Relaxed surfaces of Li5FePd6 (Immm)

Miller indices refer to the conventional cell with roughly a = 4.3 Å, b = 6.0 Å, c = 12.7 Å. A slab's termination, or an adsorbate's site, needn't be the most stable one. Unless it was free, the lattice is the bulk crystal's, which may come from another functional.

A (001) slab (2 Fe, 10 Li and 12 Pd atoms, net moment 8.3 μB), relaxed in r2SCAN:
24
Lattice="4.2095 0 0 0 5.9319 0 0 0 24.8291" pbc="T T F"
Li 2.105 0 6.876
Li 2.105 2.966 6.898
Pd 0 1.465 7.312
Pd 0 4.467 7.312
Pd 2.105 1.488 9.167
Pd 2.105 4.444 9.167
Li 0 0 9.346
Fe 0 2.966 9.33
Li 2.105 0 11.312
Li 2.105 2.966 11.286
Pd 0 1.486 11.397
Pd 0 4.446 11.397
Pd 2.105 1.48 13.432
Pd 2.105 4.452 13.432
Li 0 0 13.543
Li 0 2.966 13.517
Fe 2.105 0 15.5
Li 2.105 2.966 15.483
Pd 0 1.478 15.662
Pd 0 4.454 15.662
Pd 2.105 1.501 17.517
Pd 2.105 4.431 17.517
Li 0 0 17.931
Li 0 2.966 17.953

A (001) slab with H added as an adsorbate (4 Fe, 1 H, 20 Li and 24 Pd atoms, net moment 16.4 μB), relaxed in r2SCAN with the first 32 atoms held:
49
Lattice="4.2095 5.9319 0 -4.2095 5.9319 0 0 0 24.8291" pbc="T T F"
Li -2.105 2.966 5.648
Li 2.105 2.966 5.648
Li -2.105 5.932 5.626
Li 2.105 5.932 5.626
Pd 0 1.465 6.062
Pd 0 4.467 6.062
Pd 0 7.396 6.062
Pd 0 10.399 6.062
Pd -2.105 4.444 7.917
Pd 2.105 4.444 7.917
Pd -2.105 7.42 7.917
Pd 2.105 7.42 7.917
Li 0 0 8.096
Fe 0 2.966 8.08
Li 0 5.932 8.096
Fe 0 8.898 8.08
Li -2.105 2.966 10.036
Li 2.105 2.966 10.036
Pd 0 1.486 10.147
Pd 0 4.446 10.147
Li -2.105 5.932 10.062
Li 2.105 5.932 10.062
Pd 0 7.418 10.147
Pd 0 10.378 10.147
Pd -2.105 4.452 12.182
Pd 2.105 4.452 12.182
Pd -2.105 7.412 12.182
Pd 2.105 7.412 12.182
Li 0 0 12.293
Li 0 2.966 12.267
Li 0 5.932 12.293
Li 0 8.898 12.267
Li -2.105 2.966 14.22
Li 2.105 2.966 14.262
Fe -2.105 5.925 14.258
Fe 2.105 5.939 14.258
Pd 0.008 1.47 14.406
Pd 0.008 4.462 14.406
Pd -0.008 7.402 14.406
Pd -0.008 10.394 14.406
Pd -2.105 4.408 16.247
Pd 2.105 7.456 16.247
Pd 2.105 4.441 16.317
Pd -2.105 7.423 16.317
Li 0 0 16.709
Li 0 5.932 16.709
Li 0.05 2.966 16.794
Li -0.05 8.898 16.794
H 2.105 2.966 17.334
